Relaxed structures from a DFT study of PH3 adsorbed on Si-terminated Mo3Si(110)

They can include metastable forms and reference structures, such as a clean host or a free molecule. Learned potentials proposed many of the starting structures, and made any amorphous part.

A slab (H3Mo48PSi24), relaxed in rev-vdW-DF2 with the first 32 atoms held:
76
Lattice="11.9807 0 0 -3.9936 11.2955 0 0 0 22.5" pbc="T T F"
Si 5.99 0 6
Si 9.984 1.412 6
Si 1.997 2.824 6
Si 5.99 4.236 6
Si -1.997 5.648 6
Si 1.997 7.06 6
Si 5.99 8.472 6
Si -1.997 9.884 6
Mo 0.499 0.706 6.865
Mo 3.494 0.706 6.865
Mo -0.499 3.53 6.865
Mo 8.486 3.53 6.865
Mo 4.493 6.354 6.865
Mo 7.488 6.354 6.865
Mo 0.499 9.178 6.865
Mo 3.494 9.178 6.865
Mo 7.987 0.706 7.729
Mo 5.99 2.118 7.729
Mo 3.994 3.53 7.729
Mo 1.997 4.942 7.729
Mo 0 6.354 7.729
Mo -1.997 7.766 7.729
Mo 7.987 9.178 7.729
Mo 5.99 10.589 7.729
Mo 1.498 2.118 8.594
Mo 10.483 2.118 8.594
Mo 6.489 4.942 8.594
Mo 9.485 4.942 8.594
Mo 2.496 7.766 8.594
Mo 5.491 7.766 8.594
Mo -1.498 10.589 8.594
Mo 1.498 10.589 8.594
Si 0.001 0.002 9.444
Si 3.985 1.399 9.433
Si 8 2.831 9.44
Si -0.009 4.224 9.433
Si 4.003 5.661 9.434
Si 7.976 7.047 9.435
Si 0.003 8.486 9.44
Si 3.986 9.869 9.435
Mo 9.451 0.611 10.318
Mo 6.551 0.792 10.316
Mo 5.433 3.443 10.316
Mo 2.558 3.618 10.32
Mo 1.435 6.269 10.316
Mo -1.437 6.44 10.316
Mo -2.574 9.114 10.318
Mo 6.547 9.259 10.317
Mo 2 0.716 11.158
Mo 0.008 2.123 11.158
Mo 9.988 3.531 11.16
Mo 7.984 4.933 11.159
Mo 5.985 6.349 11.16
Mo 3.991 7.758 11.16
Mo 1.989 9.171 11.158
Mo 0 10.593 11.16
Mo 4.449 2.055 12.105
Mo 7.53 2.174 12.112
Mo 0.454 4.88 12.105
Mo 3.544 5.012 12.099
Mo 8.424 7.674 12.065
Mo -0.46 7.824 12.112
Mo 4.427 10.5 12.065
Mo 7.576 10.714 12.242
Si 6.032 0.059 12.685
Si 9.925 1.354 12.679
Si 2.042 2.888 12.691
Si 5.946 4.167 12.688
Si -1.956 5.708 12.685
Si 1.946 6.995 12.688
Si 6.049 8.556 12.684
Si -2.032 9.809 12.68
P 7.656 10.826 14.708
H 0.425 0.6 15.275
H 8.22 9.764 15.47
H 6.467 11.003 15.471

A slab (H3Mo48PSi24), relaxed in rev-vdW-DF2 with the first 32 atoms held:
76
Lattice="11.9807 0 0 -3.9936 11.2955 0 0 0 22.5" pbc="T T F"
Si 5.99 0 6
Si 9.984 1.412 6
Si 1.997 2.824 6
Si 5.99 4.236 6
Si -1.997 5.648 6
Si 1.997 7.06 6
Si 5.99 8.472 6
Si -1.997 9.884 6
Mo 0.499 0.706 6.865
Mo 3.494 0.706 6.865
Mo -0.499 3.53 6.865
Mo 8.486 3.53 6.865
Mo 4.493 6.354 6.865
Mo 7.488 6.354 6.865
Mo 0.499 9.178 6.865
Mo 3.494 9.178 6.865
Mo 7.987 0.706 7.729
Mo 5.99 2.118 7.729
Mo 3.994 3.53 7.729
Mo 1.997 4.942 7.729
Mo 0 6.354 7.729
Mo -1.997 7.766 7.729
Mo 7.987 9.178 7.729
Mo 5.99 10.589 7.729
Mo 1.498 2.118 8.594
Mo 10.483 2.118 8.594
Mo 6.489 4.942 8.594
Mo 9.485 4.942 8.594
Mo 2.496 7.766 8.594
Mo 5.491 7.766 8.594
Mo -1.498 10.589 8.594
Mo 1.498 10.589 8.594
Si 0.011 0.003 9.437
Si 3.994 1.406 9.42
Si 7.986 2.83 9.421
Si -0.012 4.233 9.438
Si 3.996 5.671 9.443
Si 7.982 7.05 9.444
Si 0.004 8.483 9.439
Si 3.99 9.859 9.446
Mo 9.425 0.606 10.312
Mo 6.553 0.786 10.317
Mo 5.428 3.447 10.317
Mo 2.555 3.63 10.313
Mo 1.405 6.3 10.325
Mo -1.466 6.46 10.322
Mo -2.534 9.076 10.32
Mo 6.579 9.23 10.328
Mo 2.015 0.748 11.124
Mo 0 2.118 11.15
Mo 9.965 3.488 11.123
Mo 7.969 4.931 11.153
Mo 5.988 6.35 11.176
Mo 3.991 7.762 11.179
Mo 1.994 9.173 11.18
Mo 0.017 10.599 11.152
Mo 4.444 2.053 12.097
Mo 7.534 2.179 12.099
Mo 0.437 4.86 12.09
Mo 3.525 5.017 12.115
Mo 4.464 10.516 12.117
Mo 7.551 10.677 12.085
Mo 8.479 7.655 12.276
Mo -0.5 7.882 12.26
Si -1.953 5.582 12.627
Si -2.047 9.946 12.625
Si 6.044 0.063 12.69
Si 9.938 1.34 12.684
Si 2.042 2.897 12.685
Si 5.936 4.169 12.69
Si 1.92 6.995 12.715
Si 6.065 8.535 12.709
H 8.544 7.764 14.134
P -1.806 7.769 14.298
H -1.819 6.666 15.214
H -2.01 8.839 15.239
